Relaxed surfaces of Cs2Ga2B2O7 (P-31c)

Miller indices refer to the conventional cell with roughly a = 5.1 Å, c = 19.0 Å. A slab's termination, or an adsorbate's site, needn't be the most stable one. Unless it was free, the lattice is the bulk crystal's, which may come from another functional.

A (0001) slab (8 B, 8 Cs, 8 Ga and 28 O atoms), relaxed in r2SCAN:
52
Lattice="5.1414 0 0 0 8.9051 0 0 0 35.0799" pbc="T T F"
Cs 0.05 8.818 8.52
O 2.97 8.762 10.302
O 0.826 1.861 10.432
O 3.759 2.735 10.388
B 5.111 2.954 10.487
O 3.54 6.45 10.466
O 1.249 7.153 10.52
B 2.595 7.432 10.471
O 0.496 4.208 10.594
Ga 2.541 1.527 11.006
Ga 0.028 5.89 11.094
O 2.558 1.462 12.821
Cs 2.6 4.461 12.856
O 0.017 5.954 12.911
Cs 5.119 8.892 12.877
Ga 2.562 1.482 14.641
Ga 0.01 5.938 14.723
O 4.248 1.918 15.233
O 1.351 2.725 15.245
B 5.137 2.97 15.235
O 2.101 8.713 15.247
O 4.675 4.263 15.319
O 1.693 6.366 15.331
O 3.932 7.185 15.313
B 2.576 7.42 15.267
Cs 0.019 0.028 17.532
Cs 2.552 4.424 17.547
O 0.878 6.991 19.749
O 3.037 0.189 19.761
B 2.575 1.483 19.845
O 1.219 1.728 19.835
O 3.464 2.535 19.847
O 0.47 4.644 19.833
B 5.136 5.937 19.813
O 3.78 6.173 19.767
Ga 0.008 2.971 20.438
Ga 2.561 7.42 20.357
Cs 2.594 4.466 22.203
O 2.553 7.403 22.169
Cs 5.112 8.897 22.224
O 0.012 2.991 22.259
Ga 2.542 7.467 23.985
Ga 0.029 2.925 24.074
O 2.074 0.245 24.486
B 2.601 1.498 24.592
O 1.745 2.592 24.648
B 5.117 5.925 24.609
O 1.322 6.205 24.56
O 4.172 6.908 24.614
O 3.953 1.717 24.692
O 4.742 4.596 24.778
Cs 2.52 4.539 26.56

A (10-10) slab (12 B, 12 Cs, 12 Ga and 42 O atoms), relaxed in r2SCAN:
78
Lattice="5.1414 0 0 0 18.6999 0 0 0 31.2219" pbc="T T F"
O 2.571 4.675 8.141
O 0.615 2.351 8.372
O 4.526 6.999 8.372
Ga 2.259 2.997 8.588
Ga 2.882 6.353 8.588
O 3.598 2.133 9.37
O 1.544 7.217 9.37
B 4.963 2.343 9.511
B 0.179 7.007 9.511
O 0.418 2.504 10.724
O 4.724 6.846 10.724
Cs 2.648 9.762 11.216
Cs 2.571 14.025 11.166
Cs 2.493 18.288 11.216
Cs 2.571 4.675 11.399
O 0.488 11.717 11.574
O 4.653 16.333 11.574
Ga 5.126 2.844 12.527
Ga 0.015 6.506 12.527
O 0 4.675 12.636
O 3.447 2.198 12.825
O 1.694 7.152 12.825
B 0.072 11.646 12.833
B 5.07 16.404 12.833
O 3.836 11.528 13.153
O 1.305 16.522 13.153
O 1.229 2.163 13.654
O 3.912 7.187 13.654
B 2.582 2.264 13.915
B 2.559 7.086 13.915
O 0.921 11.581 13.959
O 4.22 16.469 13.959
O 2.571 14.025 14.161
Ga 2.595 12.209 14.293
Ga 2.547 15.841 14.293
O 3.064 2.374 15.178
O 2.077 6.976 15.178
Cs 0 0 15.611
Cs 0 4.675 15.6
Cs 0 9.35 15.611
Cs 0 14.025 15.622
O 3.064 11.724 16.044
O 2.077 16.326 16.044
Ga 2.595 2.859 16.929
Ga 2.547 6.491 16.929
O 2.571 4.675 17.06
O 0.921 2.231 17.263
O 4.22 7.119 17.263
B 2.582 11.614 17.307
B 2.559 16.436 17.307
O 1.229 11.513 17.568
O 3.912 16.537 17.568
O 3.836 2.178 18.069
O 1.305 7.172 18.069
B 0.072 2.296 18.389
B 5.07 7.054 18.389
O 3.447 11.548 18.397
O 1.694 16.502 18.397
O 0 14.025 18.586
Ga 5.126 12.194 18.694
Ga 0.015 15.855 18.694
O 0.488 2.367 19.647
O 4.653 6.983 19.647
Cs 2.571 14.025 19.823
Cs 2.648 0.412 20.006
Cs 2.493 8.938 20.006
Cs 2.571 4.675 20.056
O 0.418 11.854 20.498
O 4.724 16.196 20.498
B 4.963 11.693 21.711
B 0.179 16.357 21.711
O 3.598 11.482 21.852
O 1.544 16.567 21.852
Ga 2.259 12.347 22.634
Ga 2.882 15.703 22.634
O 0.615 11.701 22.85
O 4.526 16.349 22.85
O 2.571 14.025 23.081

A (2-1-13) slab (20 B, 20 Cs, 20 Ga and 70 O atoms), relaxed in r2SCAN with the first 73 atoms held:
130
Lattice="8.9051 0 0 4.4526 20.2278 0 0 0 31.423" pbc="T T F"
B 5.937 4.567 12.462
O 11.633 14.682 12.539
O 6.367 9.415 12.639
Cs 4.453 11.985 12.741
O 10.389 11.985 12.741
O 6.367 14.556 12.843
O 2.728 9.289 12.943
B 5.937 19.404 13.02
O 8.715 14.398 13.227
Ga 11.873 19.93 13.237
Cs 8.905 6.684 13.335
Ga 10.389 13.665 13.433
O 4.643 19.197 13.443
O 6.177 4.078 13.727
B 7.421 14.191 13.65
O 6.991 19.038 13.827
Cs 4.453 1.382 13.929
O 7.421 1.382 13.929
O 2.538 3.952 14.031
O 10.629 18.913 14.131
B 2.968 8.8 14.208
O 9.095 3.794 14.416
Ga 5.937 9.326 14.425
Cs 4.453 16.307 14.523
Ga 7.421 3.061 14.622
O 4.263 8.593 14.631
B 1.484 3.587 14.839
O 7.181 13.702 14.915
O 1.914 8.434 15.015
O 5.937 11.005 15.117
Cs 8.905 11.005 15.117
O 10.819 13.576 15.219
O 7.181 8.309 15.32
B 10.389 18.424 15.396
O 4.263 13.418 15.604
Ga 7.421 18.95 15.613
Cs 4.453 5.703 15.712
Ga 5.937 12.685 15.81
O 9.095 18.217 15.819
B 2.968 13.211 16.027
O 1.724 3.098 16.103
O 11.443 18.058 16.204
O 2.968 0.401 16.306
Cs 8.905 0.401 16.306
O 6.991 2.972 16.408
O 6.177 17.933 16.508
B 7.421 7.82 16.584
O 4.643 2.814 16.792
Ga 10.389 8.346 16.801
Cs 8.905 15.327 16.9
Ga 2.968 2.081 16.998
O 8.715 7.613 17.007
B 5.937 2.607 17.215
O 11.633 12.722 17.292
O 6.367 7.454 17.392
Cs 4.453 10.025 17.494
O 10.389 10.025 17.494
O 6.367 12.596 17.596
O 2.728 7.329 17.696
B 5.937 17.444 17.773
O 8.715 12.438 17.98
Ga 11.873 17.97 17.99
Cs 8.905 4.723 18.088
Ga 10.389 11.704 18.186
O 4.643 17.237 18.196
B 7.421 12.231 18.403
O 6.177 2.118 18.48
O 6.991 17.078 18.58
Cs 8.905 19.649 18.682
O 11.873 19.649 18.682
O 2.538 1.992 18.784
O 10.629 16.953 18.884
B 2.968 6.84 18.961
O 4.616 10.193 9.41
O 6.177 0.742 9.484
Cs 12.429 18.128 9.472
B 3.494 10.885 9.906
Ga 5.687 11.672 9.92
Cs 9.59 13.192 9.95
O 6.401 13.388 9.946
O 3.807 12.23 10.072
O 2.327 10.305 10.316
B 5.91 0.213 10.639
O 10.912 15.868 10.55
Cs 8.124 2.6 10.7
Cs 4.785 7.585 10.913
O 7.06 10.894 10.882
O 4.33 15.578 10.992
O 4.574 0.012 11.174
Ga 2.99 0.738 11.192
Ga 5.697 14.473 11.163
O 2.492 2.455 11.304
B 11.842 15.355 11.336
O 11.342 19.911 11.495
O 6.849 5.06 11.648
O 6.126 19.895 11.723
B 7.384 9.994 11.874
O 4.556 4.666 12.019
Ga 10.407 10.324 11.995
O 8.698 9.629 12.099
Cs 8.994 17.274 12.233
Ga 3.13 3.729 12.371
Ga 5.758 7.717 19.106
O 9.098 1.787 19.26
O 4.369 6.663 19.306
Ga 7.396 1.074 19.451
B 1.5 1.457 19.564
O 7.158 11.523 19.56
Cs 4.164 14.477 19.585
O 2.05 6.362 19.777
O 11.227 11.656 19.866
O 3.925 9.828 20.112
O 6.569 8.884 20.156
B 10.44 16.498 20.209
Ga 5.777 10.574 20.323
B 3.509 11.14 20.312
Ga 7.646 17.196 20.296
Cs 9.685 8.938 20.504
O 9.063 16.2 20.505
O 1.816 0.664 20.63
Cs 3.969 3.927 20.665
O 4.553 11.882 20.886
O 6.57 1.176 21.114
O 11.412 16.277 21.055
O 9.521 19.499 21.314
O 6.901 18.357 21.418
B 5.392 0.604 21.519
Ga 7.654 20.041 21.521
Cs 12.666 18.613 21.814
O 4.287 1.289 22.051

A (2-1-12) slab (20 B, 20 Cs, 20 Ga and 70 O atoms), relaxed in r2SCAN with the first 60 atoms held:
130
Lattice="8.9051 0 0 0 19.3938 0 0 0 30.1901" pbc="T T F"
O 4.643 0.691 12.429
O 8.715 10.388 12.429
Cs 0 3.145 12.616
O 2.968 3.145 12.616
O 1.484 12.842 12.616
Cs 4.453 12.842 12.616
O 6.991 0.581 12.83
O 4.643 5.599 12.804
O 6.367 10.278 12.83
O 8.715 15.295 12.804
O 1.724 0.493 13.147
Ga 2.968 4.896 13.098
O 2.728 10.19 13.147
Ga 1.484 14.593 13.098
B 5.937 5.445 13.249
B 7.421 15.142 13.249
Cs 0 7.652 13.856
Cs 4.453 17.349 13.856
B 1.484 0.163 14.463
B 2.968 9.86 14.463
Ga 7.421 0.712 14.614
O 6.177 5.115 14.564
Ga 5.937 10.409 14.614
O 7.181 14.811 14.564
O 0.19 0.009 14.908
O 2.538 5.027 14.881
O 4.263 9.706 14.908
O 1.914 14.724 14.881
Cs 4.453 2.463 15.095
O 7.421 2.463 15.095
Cs 0 12.16 15.095
O 5.937 12.16 15.095
O 0.19 4.917 15.282
O 1.914 9.596 15.309
O 4.263 14.614 15.282
O 2.538 19.293 15.309
Ga 7.421 4.215 15.577
O 7.181 9.509 15.626
Ga 5.937 13.912 15.577
O 6.177 19.206 15.626
B 1.484 4.763 15.727
B 2.968 14.46 15.727
Cs 4.453 6.971 16.334
Cs 0 16.668 16.334
B 7.421 9.179 16.941
B 5.937 18.875 16.941
O 1.724 4.433 17.043
O 2.728 14.13 17.043
Ga 2.968 0.03 17.092
Ga 1.484 9.727 17.092
O 6.991 4.346 17.36
O 8.715 9.025 17.386
O 6.367 14.043 17.36
O 4.643 18.722 17.386
Cs 0 1.782 17.574
O 2.968 1.782 17.574
O 1.484 11.479 17.574
Cs 4.453 11.479 17.574
O 4.643 4.236 17.761
O 8.715 13.932 17.761
O 1.649 1.487 8.198
Cs 3.455 18.445 8.517
Cs 3.708 3.686 8.95
B 1.433 1.408 9.477
O 4.642 10.664 9.558
Cs 0.725 13.65 9.646
O 6.474 13.839 9.679
O 6.898 3.846 9.936
Ga 5.77 12.131 9.891
Ga 7.421 2.142 10.007
O 2.632 5.981 10.045
B 3.534 11.438 9.959
O 3.875 12.782 9.954
O 1.996 16.369 10.024
O 0.138 1.502 10.115
O 0.251 5.915 10.206
O 2.461 1.128 10.397
O 2.355 10.927 10.436
O 4.336 16.134 10.404
O 6.135 1.075 10.631
Ga 5.707 15.064 10.708
Ga 7.632 5.268 10.755
B 1.569 5.876 10.799
B 2.962 15.958 10.825
O 7.169 11.478 10.918
Cs 4.151 8.23 11.171
Cs 0.072 18.033 11.402
B 5.913 0.799 11.99
B 7.42 10.72 12.046
Ga 2.972 1.409 12.117
Ga 1.492 11.096 12.096
O 2.805 15.426 12.108
O 1.579 5.711 12.198
O 6.997 5.687 12.375
O 6.374 15.388 12.365
O 6.374 8.933 17.826
O 6.997 18.633 17.815
O 1.579 18.609 17.993
Ga 2.972 3.517 18.073
O 2.805 8.894 18.082
Ga 1.492 13.224 18.094
B 7.42 13.6 18.144
B 5.913 4.127 18.2
Cs 0.072 6.287 18.788
Cs 4.151 16.091 19.019
O 7.169 12.842 19.272
B 2.962 8.362 19.365
B 1.569 18.444 19.391
Ga 7.632 19.052 19.436
Ga 5.707 9.256 19.482
O 6.135 3.852 19.559
O 2.461 3.798 19.793
O 4.336 8.186 19.786
O 2.355 13.394 19.754
O 0.251 18.405 19.984
O 0.138 3.424 20.075
O 2.632 18.339 20.145
Ga 7.421 2.784 20.183
O 1.996 7.952 20.166
O 3.875 11.538 20.236
B 3.534 12.882 20.231
O 6.898 1.081 20.254
Ga 5.77 12.189 20.299
O 6.474 10.481 20.511
Cs 0.725 10.67 20.544
O 4.642 13.656 20.632
B 1.433 3.519 20.713
Cs 3.708 1.24 21.24
Cs 3.455 5.876 21.673
O 1.649 3.439 21.992

A (11-24) slab (20 B, 20 Cs, 20 Ga and 70 O atoms), relaxed in r2SCAN:
130
Lattice="8.9051 0 0 0 21.3406 0 0 0 29.2707" pbc="T T F"
O 0.181 7.3 8.626
O 8.724 17.97 8.626
O 2.453 6.461 8.72
O 6.452 17.131 8.72
B 1.534 7.254 9.174
B 7.371 17.924 9.174
Cs 3.887 4.393 9.522
Cs 5.018 15.063 9.522
Ga 7.709 6.874 9.606
Ga 1.196 17.544 9.606
Cs 8.822 10.537 9.929
Cs 0.083 21.207 9.929
O 7.134 5.226 9.982
O 1.771 15.896 9.982
O 1.684 8.152 10.258
O 7.221 18.822 10.258
O 1.617 2.205 10.539
O 7.288 12.876 10.539
O 7.091 8.154 10.683
O 1.814 18.824 10.683
O 4.744 8.575 10.819
O 4.161 19.246 10.819
Ga 7.543 4.167 11.344
Ga 1.362 14.837 11.344
Ga 3.104 8.028 11.398
B 5.982 8.664 11.352
Ga 5.802 18.698 11.398
B 2.923 19.334 11.352
B 1.496 3.089 11.494
B 7.409 13.759 11.494
O 0.241 3.709 11.871
O 8.664 14.38 11.871
Cs 4.365 1.093 12.177
O 3.277 6.4 12.218
Cs 4.54 11.764 12.177
O 5.628 17.07 12.218
O 2.557 3.478 12.317
O 6.102 3.771 12.338
O 6.348 14.149 12.317
O 2.804 14.442 12.338
Cs 0.34 6.746 12.542
O 6.219 9.369 12.513
Cs 8.565 17.416 12.542
O 2.686 20.039 12.513
O 2.579 9.251 12.748
O 6.326 19.921 12.748
O 0.252 9.776 13.047
O 8.653 20.446 13.047
Ga 3.1 4.932 13.268
Ga 5.805 15.602 13.268
B 1.577 9.82 13.481
B 7.328 20.49 13.481
B 5.951 4.469 13.552
B 2.955 15.139 13.552
Ga 7.515 9.429 13.804
Ga 1.39 20.099 13.804
O 4.72 4.593 14.104
O 7.092 4.96 14.14
O 4.185 15.263 14.104
O 1.813 15.631 14.14
Cs 0 2.477 14.635
O 1.843 5.146 14.611
Cs 4.508 7.812 14.635
O 7.584 7.812 14.635
Cs 0 13.148 14.635
O 7.062 15.816 14.611
O 1.321 18.483 14.635
Cs 4.398 18.483 14.635
O 1.843 10.479 14.66
O 7.062 21.149 14.66
O 7.092 10.664 15.13
O 1.813 21.335 15.13
O 4.185 0.362 15.166
O 4.72 11.032 15.166
Ga 7.515 6.196 15.467
Ga 1.39 16.866 15.467
B 2.955 0.485 15.718
B 5.951 11.156 15.718
B 1.577 5.805 15.79
B 7.328 16.475 15.79
Ga 5.805 0.023 16.003
Ga 3.1 10.693 16.003
O 0.252 5.849 16.224
O 8.653 16.52 16.224
O 2.579 6.374 16.523
O 6.326 17.044 16.523
Cs 0.34 8.879 16.729
Cs 8.565 19.55 16.729
O 6.219 6.256 16.758
O 2.686 16.926 16.758
O 2.804 1.183 16.932
O 6.102 11.854 16.932
O 6.348 1.476 16.954
O 2.557 12.146 16.954
Cs 4.54 3.861 17.094
O 3.277 9.225 17.053
Cs 4.365 14.531 17.094
O 5.628 19.895 17.053
O 8.664 1.245 17.4
O 0.241 11.915 17.4
B 7.409 1.866 17.776
B 1.496 12.536 17.776
Ga 1.362 0.788 17.927
B 5.982 6.961 17.919
Ga 3.104 7.597 17.873
Ga 7.543 11.458 17.927
B 2.923 17.631 17.919
Ga 5.802 18.268 17.873
O 4.744 7.05 18.452
O 4.161 17.72 18.452
O 7.091 7.471 18.587
O 1.814 18.142 18.587
O 7.288 2.749 18.732
O 1.617 13.42 18.732
O 1.684 7.473 19.012
O 7.221 18.143 19.012
Cs 8.822 5.088 19.342
O 7.134 10.399 19.288
Cs 0.083 15.758 19.342
O 1.771 21.07 19.288
Cs 5.018 0.562 19.748
Ga 7.709 8.751 19.665
Cs 3.887 11.232 19.748
Ga 1.196 19.421 19.665
B 1.534 8.371 20.097
B 7.371 19.041 20.097
O 0.181 8.325 20.645
O 2.453 9.164 20.55
O 8.724 18.995 20.645
O 6.452 19.835 20.55

A (10-11) slab (12 B, 12 Cs, 12 Ga and 42 O atoms), relaxed in r2SCAN with the first 29 atoms held:
78
Lattice="5.1414 0 0 2.5707 19.2227 0 0 0 29.4939" pbc="T T F"
Ga 5.141 1.406 12.521
Cs 2.571 8.064 12.581
Ga 5.141 14.723 12.641
O 3.457 0.723 12.801
O 5.141 3.173 12.942
O 5.611 10.218 13.289
Ga 5.141 4.94 13.363
O 1.215 0.535 13.593
Cs 2.571 12.612 13.664
B 2.571 0.508 13.833
O 1.685 5.423 13.92
O 4.671 14.918 14.408
B 5.141 9.948 14.555
O 3.926 5.235 14.712
Cs 2.571 17.16 14.747
O 3.786 9.863 14.782
B 2.571 5.15 14.939
O 3.041 0.179 15.085
O 6.027 9.674 15.574
B 5.141 14.589 15.66
Cs 5.141 2.485 15.83
O 6.497 14.563 15.901
Ga 2.571 10.158 16.131
O 2.101 4.879 16.205
O 2.571 11.925 16.552
O 4.256 14.374 16.693
Ga 2.571 0.374 16.853
Cs 5.141 7.033 16.913
Ga 2.571 13.692 16.972
O 0.569 1.649 8.344
O 2.393 4.048 8.33
Ga 2.198 2.315 8.599
Cs 5.645 13.603 9.191
O 3.547 1.424 9.329
Ga 2.726 5.502 9.265
O 4.418 6.007 9.415
B 4.923 1.506 9.477
O 3.047 12.225 9.722
Cs 4.822 17.735 10.02
O 7.236 16.24 10.285
O 1.461 6.097 10.359
B 5.23 5.961 10.53
O 6.39 10.843 10.519
B 2.593 11.247 10.498
O 0.388 1.44 10.694
O 3.436 10.549 11.39
B 2.542 15.737 11.434
Cs 2.586 3.404 11.745
Ga 5.1 11.201 11.74
O 3.93 15.7 11.707
O 4.708 5.803 11.778
O 5.141 12.939 12.285
O 6.867 15.311 12.496
O 3.498 18.837 17.075
O 2.545 2.135 17.351
Ga 2.574 3.911 17.722
Cs 5.142 11.667 17.711
O 2.978 9.303 17.762
O 6.409 18.77 17.893
O 4.288 4.387 18.163
B 2.649 18.865 18.196
O 2.145 13.764 18.796
Cs 4.912 16.524 18.927
O 1.37 4.395 19.004
B 2.448 8.985 18.97
O 6.217 8.846 19.148
B 5.126 4.31 19.286
O 3.08 18.882 19.457
B 2.717 13.569 20.012
O 3.268 8.72 20.062
Ga 4.905 9.441 20.204
O 4.09 13.697 20.201
Cs 3.16 1.318 20.256
O 4.707 4.256 20.554
Ga 5.398 12.695 20.878
O 5.08 10.963 21.081
O 1.926 13.28 21.113
Cs 2.326 5.539 21.335

A (20-21) slab (20 B, 20 Cs, 20 Ga and 70 O atoms), relaxed in r2SCAN with the first 67 atoms held:
130
Lattice="5.1414 0 0 2.5707 37.6639 0 0 0 30.4419" pbc="T T F"
Cs 2.571 13.4 12.458
O 3.457 29.797 12.482
Ga 5.141 2.137 12.611
O 5.141 3.94 12.826
O 4.671 15.776 12.932
O 3.457 1.491 12.968
Ga 5.141 5.744 13.041
Cs 2.571 18.042 13.01
Ga 5.141 30.341 12.98
O 5.611 20.308 13.089
O 6.826 34.594 13.053
O 5.141 32.144 13.195
Ga 5.141 33.948 13.409
O 1.685 6.288 13.539
B 5.141 10.856 13.649
Cs 2.571 22.685 13.563
O 4.671 25.106 13.66
O 1.215 1.395 13.776
O 3.786 10.798 13.884
B 2.571 1.396 14.018
Cs 2.571 27.327 14.116
B 5.141 15.593 14.213
O 3.926 6.192 14.347
O 1.356 15.595 14.455
B 2.571 6.134 14.582
O 5.611 29.548 14.571
O 0.886 10.701 14.692
Cs 2.571 31.969 14.668
Ga 5.141 20.706 14.822
O 5.141 22.509 15.037
O 4.671 34.345 15.143
Ga 2.571 11.246 15.19
O 3.457 20.06 15.178
Cs 2.571 36.611 15.221
O 3.041 1.213 15.299
O 4.256 15.499 15.264
Ga 5.141 24.313 15.251
O 2.571 13.049 15.405
Ga 2.571 14.853 15.62
O 6.826 24.857 15.749
Cs 5.141 3.589 15.774
O 2.101 6.011 15.871
B 5.141 29.425 15.86
O 6.356 19.963 15.986
O 3.786 29.366 16.095
B 2.571 19.965 16.229
Cs 5.141 8.232 16.326
B 5.141 34.162 16.424
O 3.926 24.761 16.558
O 6.497 34.164 16.666
O 3.041 10.453 16.782
B 2.571 24.702 16.793
Cs 5.141 12.874 16.879
O 6.027 29.27 16.903
Ga 2.571 1.61 17.033
O 2.571 3.414 17.247
O 0.886 0.964 17.389
O 2.101 15.25 17.353
Cs 5.141 17.516 17.432
Ga 2.571 29.814 17.401
Ga 2.571 5.218 17.462
O 3.041 19.782 17.51
O 4.256 34.068 17.474
O 2.571 31.618 17.616
Ga 2.571 33.422 17.831
O 4.256 5.762 17.96
Cs 5.141 22.158 17.984
O 2.569 4.44 8.353
O 0.629 2.119 8.451
Ga 2.281 2.733 8.68
O 4.496 6.686 8.987
Ga 2.846 6.033 9.056
O 3.607 1.799 9.399
B 4.977 1.947 9.575
Cs 5.283 28.293 9.628
O 1.522 6.77 9.975
B 5.293 6.597 10.121
O 2.952 29.8 10.108
Cs 4.642 32.555 10.13
O 2.773 23.14 10.218
Ga 2.542 21.45 10.678
O 7.276 34.423 10.68
O 0.417 1.881 10.802
O 6.028 20.804 10.771
Cs 5.4 36.705 10.892
Ga 2.665 24.771 10.952
O 4.716 6.382 11.331
O 4.287 25.491 11.322
B 2.577 29.83 11.39
O 3.802 20.532 11.543
Cs 2.57 4.077 11.686
O 6.345 29.797 11.723
B 5.167 20.561 11.829
Cs 2.588 9.179 11.86
B 2.541 34.524 11.944
O 6.51 25.195 12.14
O 3.917 34.673 12.258
O 5.563 10.985 12.384
B 5.14 25.238 12.387
O 3.774 0.762 18.094
B 2.568 10.411 18.058
O 2.149 24.569 18.058
O 1.194 10.376 18.301
B 5.141 0.717 18.446
B 2.555 15.031 18.614
Cs 5.115 26.36 18.62
O 1.346 5.726 18.698
Cs 5.135 31.493 18.786
B 5.178 5.25 18.874
O 3.923 14.979 18.887
O 3.015 29.151 19.086
O 3.398 10.389 19.16
Ga 5.059 10.948 19.388
O 7.302 33.592 19.647
O 0.364 0.342 19.671
O 1.699 14.901 19.696
O 4.862 4.38 19.828
Ga 5.231 14.163 19.762
Cs 5.348 36.513 19.899
Cs 2.282 3.068 20.349
O 5.194 12.476 20.277
B 2.461 28.962 20.312
O 6.234 28.784 20.477
B 2.761 33.582 20.867
O 4.134 33.697 21.019
O 3.272 28.896 21.435
Ga 4.928 29.54 21.41
Ga 5.473 32.829 21.786
O 7.117 33.466 22.006
O 5.231 31.114 22.133

A (2-1-11) slab (20 B, 20 Cs, 20 Ga and 70 O atoms), relaxed in r2SCAN with the first 63 atoms held:
130
Lattice="8.9051 0 0 4.4526 18.8758 0 0 0 31.1845" pbc="T T F"
O 4.643 1.474 12.545
Ga 2.968 5.731 12.656
B 5.937 6.294 12.734
O 7.181 15.753 12.808
O 6.991 1.417 12.957
Cs 8.905 8.563 13.046
O 10.819 15.708 13.134
O 1.724 1.373 13.283
B 2.968 10.831 13.357
Ga 5.937 11.395 13.435
O 4.263 15.651 13.546
O 5.937 13.194 13.682
Cs 8.905 13.194 13.682
O 4.263 10.737 13.819
Ga 5.937 14.994 13.93
B 11.873 15.557 14.007
O 6.177 6.14 14.081
O 10.819 10.68 14.231
Cs 8.905 17.825 14.319
O 2.538 6.095 14.407
B 1.484 1.218 14.631
O 7.181 10.635 14.557
Ga 7.421 1.782 14.708
O 9.095 6.038 14.819
Cs 4.453 3.581 14.956
O 7.421 3.581 14.956
O 9.095 1.124 15.092
Ga 7.421 5.381 15.203
B 1.484 5.944 15.28
O 11.633 15.403 15.354
O 2.538 1.067 15.504
Cs 4.453 8.213 15.592
O 6.367 15.358 15.68
O 6.177 1.023 15.83
B 7.421 10.481 15.904
Ga 10.389 11.045 15.982
O 8.715 15.301 16.092
Cs 4.453 12.844 16.229
O 10.389 12.844 16.229
O 8.715 10.387 16.366
Ga 10.389 14.643 16.476
O 1.724 5.79 16.628
B 7.421 15.207 16.554
O 6.367 10.33 16.778
Cs 4.453 17.475 16.866
O 6.991 5.745 16.954
O 2.728 10.285 17.104
B 5.937 0.868 17.177
Ga 2.968 1.432 17.255
O 4.643 5.688 17.366
O 2.968 3.231 17.502
Cs 8.905 3.231 17.502
O 4.643 0.774 17.639
Ga 2.968 5.03 17.75
B 5.937 5.594 17.827
O 7.181 15.052 17.901
O 6.991 0.717 18.051
Cs 8.905 7.862 18.139
O 10.819 15.008 18.227
O 1.724 0.672 18.377
B 2.968 10.131 18.451
Ga 5.937 10.694 18.528
O 4.263 14.951 18.639
Cs 8.091 18.284 9.202
Cs 3.88 4.36 9.332
O 8.872 1.284 9.516
O 6.932 4.348 9.499
O 2.619 6.866 9.52
O 9.142 6.631 9.717
Ga 7.652 2.712 9.932
B 0.976 2.077 10.069
O 9.449 3.373 10.248
Ga 7.761 5.719 10.295
B 10.458 6.645 10.263
O 2.21 1.621 10.489
Cs 4.325 8.845 10.55
O 6.496 16.355 10.568
Cs 5.183 13.679 10.68
O 6.199 1.942 10.77
O 8.953 10.534 10.886
O 10.927 13.627 10.86
Ga 10.157 11.955 11.113
O 8.27 12.703 11.085
O 8.803 16.065 11.055
B 7.882 11.384 11.217
B 7.409 16.032 11.467
Ga 10.167 15.07 11.573
O 1.605 6.427 11.658
O 6.678 10.962 11.739
O 6.99 6.328 11.821
Cs 4.487 18.148 11.848
O 2.685 11.155 12.023
B 5.937 1.637 12.095
Ga 2.976 2.146 12.142
O 3.132 3.941 12.295
O 4.645 6.47 12.29
Cs 9.128 3.991 12.844
Cs 8.685 12.478 18.382
O 5.762 12.487 18.777
O 4.266 9.916 18.855
Ga 5.924 14.277 19.082
B 11.879 14.679 19.064
O 6.227 5.311 19.153
O 2.205 5.537 19.401
O 10.824 10.119 19.354
O 7.323 9.987 19.471
Ga 7.646 1.349 19.642
Cs 8.636 17.219 19.749
B 1.535 0.577 19.774
B 9.913 5.101 19.937
O 9.538 3.78 20.045
Ga 7.655 4.489 20.077
O 0.154 0.473 20.166
O 6.866 2.833 20.259
O 8.842 5.936 20.295
O 11.643 14.107 20.285
O 2.511 0.515 20.642
Cs 4.55 7.633 20.75
O 6.814 14.624 20.674
Cs 3.74 2.945 20.762
B 7.364 9.759 20.871
Ga 10.056 10.63 20.94
O 8.423 12.814 21.024
B 8.017 14.141 21.122
Ga 10.243 13.514 21.312
O 8.682 9.641 21.391
O 6.282 9.612 21.605
O 9.053 14.936 21.626
O 10.939 11.895 21.836
Cs 5.095 12.17 21.984
